Relaxed structures from a DFT study of cyclo[CCCHCHCHCH] adsorbed on Si-terminated TiSi(210) (axes b < c < a)

They can include metastable forms and reference structures, such as a clean host or a free molecule. Learned potentials proposed many of the starting structures, and made any amorphous part.

A slab (C6H4Si32Ti32), relaxed in rev-vdW-DF2 with the first 36 atoms held:
74
Lattice="10.9641 0 0 -4.5495 8.8918 0 0 0 25" pbc="T T F"
Si -0.157 1.901 6
Si 4.657 3.206 6
Si -2.432 6.347 6
Si 2.382 7.652 6
Ti 2.087 3.151 6.142
Ti 6.984 4.295 6.142
Ti -0.188 7.597 6.142
Ti 4.709 8.741 6.142
Ti 1.447 0.019 6.636
Ti 6.344 1.162 6.636
Ti -0.828 4.465 6.636
Ti 4.069 5.608 6.636
Si 3.774 1.107 6.778
Si 8.588 2.413 6.778
Si 1.499 5.553 6.778
Si 6.313 6.859 6.778
Si 8.401 0.67 8.426
Si 2.251 1.975 8.426
Si 6.126 5.116 8.426
Si -0.024 6.421 8.426
Ti -0.319 1.92 8.568
Ti 4.578 3.064 8.568
Ti -2.594 6.366 8.568
Ti 2.303 7.51 8.568
Ti 7.73 3.234 9.062
Ti 1.663 4.377 9.062
Ti 5.455 7.68 9.062
Ti -0.612 8.823 9.062
Si 6.182 1.181 9.204
Si -0.907 4.322 9.204
Si 3.907 5.627 9.204
Si -3.182 8.768 9.204
Si -0.155 0.744 10.852
Si 3.72 3.885 10.852
Si -2.43 5.19 10.852
Si 1.445 8.331 10.852
Ti 8.231 0.698 11.043
Ti 2.182 1.812 11.03
Ti 5.957 5.15 11.024
Ti -0.105 6.257 11.034
Ti 5.316 1.994 11.509
Ti -0.746 3.142 11.515
Ti 3.034 6.446 11.519
Ti -3.029 7.591 11.498
Si 7.621 3.132 11.624
Si 1.52 4.345 11.634
Si 5.332 7.581 11.621
Si -0.758 8.784 11.607
Ti -0.153 0.556 13.354
Ti 3.615 3.937 13.355
Si 6.143 3.938 13.439
Ti -2.461 5.011 13.404
Si -0.962 7.171 13.441
Ti 1.311 8.371 13.354
Si 1.448 2.67 13.478
Si 3.901 8.39 13.546
Ti 2.993 0.767 13.79
Ti 7.905 2.004 13.822
Ti 0.561 5.177 13.814
Ti 5.579 6.363 13.767
Si -0.769 2.911 14.096
Si 5.256 1.855 14.187
Si 2.929 6.284 14.184
Si -3.177 7.578 14.192
C 8.712 3.687 15.229
C -1.07 4.543 15.205
C -0.584 5.099 16.433
H 0.286 5.773 16.434
H 7.124 2.899 16.522
C 8.056 3.473 16.484
C 8.577 4.005 17.642
C -1.217 4.814 17.619
H 8.064 3.838 18.59
H -0.844 5.244 18.55

A slab (C6H4Si32Ti32), relaxed in rev-vdW-DF2 with the first 36 atoms held:
74
Lattice="10.9641 0 0 -4.5495 8.8918 0 0 0 25" pbc="T T F"
Si -0.157 1.901 6
Si 4.657 3.206 6
Si -2.432 6.347 6
Si 2.382 7.652 6
Ti 2.087 3.151 6.142
Ti 6.984 4.295 6.142
Ti -0.188 7.597 6.142
Ti 4.709 8.741 6.142
Ti 1.447 0.019 6.636
Ti 6.344 1.162 6.636
Ti -0.828 4.465 6.636
Ti 4.069 5.608 6.636
Si 3.774 1.107 6.778
Si 8.588 2.413 6.778
Si 1.499 5.553 6.778
Si 6.313 6.859 6.778
Si 8.401 0.67 8.426
Si 2.251 1.975 8.426
Si 6.126 5.116 8.426
Si -0.024 6.421 8.426
Ti -0.319 1.92 8.568
Ti 4.578 3.064 8.568
Ti -2.594 6.366 8.568
Ti 2.303 7.51 8.568
Ti 7.73 3.234 9.062
Ti 1.663 4.377 9.062
Ti 5.455 7.68 9.062
Ti -0.612 8.823 9.062
Si 6.182 1.181 9.204
Si -0.907 4.322 9.204
Si 3.907 5.627 9.204
Si -3.182 8.768 9.204
Si -0.155 0.744 10.852
Si 3.72 3.885 10.852
Si -2.43 5.19 10.852
Si 1.445 8.331 10.852
Ti 8.228 0.703 11.042
Ti 2.166 1.828 11.039
Ti -0.1 6.267 11.034
Ti 5.952 5.156 11.074
Ti 5.307 1.984 11.474
Ti -0.746 3.132 11.504
Ti 3.038 6.452 11.506
Ti -3.035 7.571 11.495
Si 7.608 3.15 11.629
Si 1.514 4.348 11.622
Si -0.768 8.792 11.61
Si 5.335 7.588 11.653
Ti -0.261 0.677 13.348
Ti 3.569 3.938 13.347
Ti 1.315 8.403 13.348
Ti -2.494 5.107 13.403
Si 1.304 2.736 13.524
Si 6.141 3.978 13.471
Si -0.927 7.199 13.473
Si 3.881 8.402 13.537
Ti 2.967 0.862 13.752
Ti 7.86 1.942 13.778
Ti 0.665 5.282 13.764
Ti 5.574 6.377 13.877
Si -3.201 7.742 14.093
Si 5.237 1.881 14.153
Si -0.931 3.204 14.187
Si 2.947 6.313 14.188
C 6.773 5.038 15.167
C 7.609 6.203 15.293
H 5.844 3.409 16.284
C 6.53 4.258 16.347
C -2.717 6.457 16.558
H -2.037 7.31 16.639
C 7.122 4.563 17.548
C 8.02 5.654 17.647
H 6.901 3.956 18.427
H -2.437 5.861 18.591

A slab (C6H4Si32Ti32), relaxed in rev-vdW-DF2 with the first 36 atoms held:
74
Lattice="10.9641 0 0 -4.5495 8.8918 0 0 0 25" pbc="T T F"
Si -0.157 1.901 6
Si 4.657 3.206 6
Si -2.432 6.347 6
Si 2.382 7.652 6
Ti 2.087 3.151 6.142
Ti 6.984 4.295 6.142
Ti -0.188 7.597 6.142
Ti 4.709 8.741 6.142
Ti 1.447 0.019 6.636
Ti 6.344 1.162 6.636
Ti -0.828 4.465 6.636
Ti 4.069 5.608 6.636
Si 3.774 1.107 6.778
Si 8.588 2.413 6.778
Si 1.499 5.553 6.778
Si 6.313 6.859 6.778
Si 8.401 0.67 8.426
Si 2.251 1.975 8.426
Si 6.126 5.116 8.426
Si -0.024 6.421 8.426
Ti -0.319 1.92 8.568
Ti 4.578 3.064 8.568
Ti -2.594 6.366 8.568
Ti 2.303 7.51 8.568
Ti 7.73 3.234 9.062
Ti 1.663 4.377 9.062
Ti 5.455 7.68 9.062
Ti -0.612 8.823 9.062
Si 6.182 1.181 9.204
Si -0.907 4.322 9.204
Si 3.907 5.627 9.204
Si -3.182 8.768 9.204
Si -0.155 0.744 10.852
Si 3.72 3.885 10.852
Si -2.43 5.19 10.852
Si 1.445 8.331 10.852
Ti 8.228 0.692 11.032
Ti 2.173 1.83 11.043
Ti 5.96 5.158 11.025
Ti -0.104 6.27 11.043
Ti 5.315 1.988 11.497
Ti -0.741 3.131 11.496
Ti 3.049 6.451 11.514
Ti -3.041 7.573 11.542
Si 7.625 3.139 11.604
Si 1.517 4.359 11.625
Si -0.766 8.784 11.634
Si 5.346 7.586 11.663
Ti -0.277 0.747 13.311
Ti 3.585 3.929 13.352
Si 6.136 3.895 13.384
Ti -2.539 5.072 13.411
Ti 1.326 8.371 13.355
Si 1.299 2.766 13.525
Si -0.967 7.197 13.536
Si 3.906 8.374 13.53
Ti 7.879 1.912 13.744
Ti 2.994 0.924 13.753
Ti 0.669 5.306 13.772
Ti 5.66 6.367 13.881
Si 5.285 1.857 14.196
Si -0.943 3.225 14.188
Si 2.985 6.29 14.196
Si -3.198 7.926 14.205
C 7.431 5.404 15.362
C 7.179 6.784 15.594
H 7.272 3.445 16.309
C 7.109 4.522 16.427
C 6.578 7.252 16.79
H 6.364 8.319 16.911
C 6.585 4.985 17.626
C 6.295 6.351 17.806
H 6.363 4.278 18.428
H 5.845 6.697 18.738

A slab (C6H4Si32Ti32), relaxed in rev-vdW-DF2 with the first 36 atoms held:
74
Lattice="10.9641 0 0 -4.5495 8.8918 0 0 0 25" pbc="T T F"
Si -0.157 1.901 6
Si 4.657 3.206 6
Si -2.432 6.347 6
Si 2.382 7.652 6
Ti 2.087 3.151 6.142
Ti 6.984 4.295 6.142
Ti -0.188 7.597 6.142
Ti 4.709 8.741 6.142
Ti 1.447 0.019 6.636
Ti 6.344 1.162 6.636
Ti -0.828 4.465 6.636
Ti 4.069 5.608 6.636
Si 3.774 1.107 6.778
Si 8.588 2.413 6.778
Si 1.499 5.553 6.778
Si 6.313 6.859 6.778
Si 8.401 0.67 8.426
Si 2.251 1.975 8.426
Si 6.126 5.116 8.426
Si -0.024 6.421 8.426
Ti -0.319 1.92 8.568
Ti 4.578 3.064 8.568
Ti -2.594 6.366 8.568
Ti 2.303 7.51 8.568
Ti 7.73 3.234 9.062
Ti 1.663 4.377 9.062
Ti 5.455 7.68 9.062
Ti -0.612 8.823 9.062
Si 6.182 1.181 9.204
Si -0.907 4.322 9.204
Si 3.907 5.627 9.204
Si -3.182 8.768 9.204
Si -0.155 0.744 10.852
Si 3.72 3.885 10.852
Si -2.43 5.19 10.852
Si 1.445 8.331 10.852
Ti 8.231 0.688 11.03
Ti 2.17 1.82 11.038
Ti -0.102 6.267 11.045
Ti 5.944 5.13 11.07
Ti 5.315 1.998 11.492
Ti -0.75 3.142 11.513
Ti 3.058 6.438 11.494
Ti -3.022 7.594 11.503
Si 7.616 3.129 11.599
Si 1.519 4.34 11.624
Si 5.356 7.577 11.635
Si -0.758 8.79 11.616
Ti -2.482 5.067 13.344
Ti -0.215 0.646 13.357
Ti 3.578 3.926 13.426
Ti 1.295 8.382 13.354
Si 1.293 2.729 13.529
Si 6.194 3.943 13.507
Si -0.989 7.184 13.515
Si 3.906 8.418 13.474
Ti 2.921 0.822 13.75
Ti 7.83 1.924 13.744
Ti 0.579 5.241 13.742
Ti 5.537 6.353 13.833
Si 5.226 1.824 14.139
Si 2.84 6.354 14.06
Si -0.963 3.164 14.198
Si -3.236 7.629 14.18
C 5.114 4.734 15.224
C 3.904 5.481 15.399
H 6.674 3.62 16.26
C 5.736 4.168 16.383
C 3.361 5.612 16.725
H 2.433 6.173 16.862
C 5.201 4.334 17.637
C 3.992 5.052 17.808
H 5.715 3.917 18.504
H 3.566 5.172 18.805

A slab (C6H4Si32Ti32), relaxed in rev-vdW-DF2 with the first 36 atoms held:
74
Lattice="10.9641 0 0 -4.5495 8.8918 0 0 0 25" pbc="T T F"
Si -0.157 1.901 6
Si 4.657 3.206 6
Si -2.432 6.347 6
Si 2.382 7.652 6
Ti 2.087 3.151 6.142
Ti 6.984 4.295 6.142
Ti -0.188 7.597 6.142
Ti 4.709 8.741 6.142
Ti 1.447 0.019 6.636
Ti 6.344 1.162 6.636
Ti -0.828 4.465 6.636
Ti 4.069 5.608 6.636
Si 3.774 1.107 6.778
Si 8.588 2.413 6.778
Si 1.499 5.553 6.778
Si 6.313 6.859 6.778
Si 8.401 0.67 8.426
Si 2.251 1.975 8.426
Si 6.126 5.116 8.426
Si -0.024 6.421 8.426
Ti -0.319 1.92 8.568
Ti 4.578 3.064 8.568
Ti -2.594 6.366 8.568
Ti 2.303 7.51 8.568
Ti 7.73 3.234 9.062
Ti 1.663 4.377 9.062
Ti 5.455 7.68 9.062
Ti -0.612 8.823 9.062
Si 6.182 1.181 9.204
Si -0.907 4.322 9.204
Si 3.907 5.627 9.204
Si -3.182 8.768 9.204
Si -0.155 0.744 10.852
Si 3.72 3.885 10.852
Si -2.43 5.19 10.852
Si 1.445 8.331 10.852
Ti 8.231 0.698 11.036
Ti 2.172 1.825 11.041
Ti 5.959 5.149 11.018
Ti -0.099 6.262 11.032
Ti 5.32 1.996 11.503
Ti -0.742 3.134 11.502
Ti 3.05 6.447 11.512
Ti -3.036 7.573 11.527
Si 7.626 3.141 11.616
Si 1.521 4.346 11.623
Si -0.764 8.795 11.622
Si 5.339 7.585 11.65
Ti -0.235 0.666 13.347
Ti 3.583 3.925 13.348
Si 6.159 3.901 13.424
Ti -2.498 5.086 13.392
Ti 1.33 8.375 13.351
Si 1.311 2.735 13.527
Si -0.948 7.185 13.469
Si 3.905 8.372 13.534
Ti 2.979 0.867 13.77
Ti 7.874 1.914 13.76
Ti 0.671 5.286 13.759
Ti 5.635 6.365 13.914
Si 5.262 1.853 14.193
Si -0.93 3.195 14.174
Si 2.954 6.293 14.189
Si -3.179 7.789 14.219
C 7.442 6.276 15.448
C 6.127 5.844 15.816
H -1.425 6.237 16.077
C -2.427 5.832 16.238
C 5.929 5.032 16.927
H 4.917 4.713 17.192
C 8.316 4.965 17.317
C 7.025 4.572 17.666
H -1.794 4.627 17.907
H 6.873 3.902 18.515
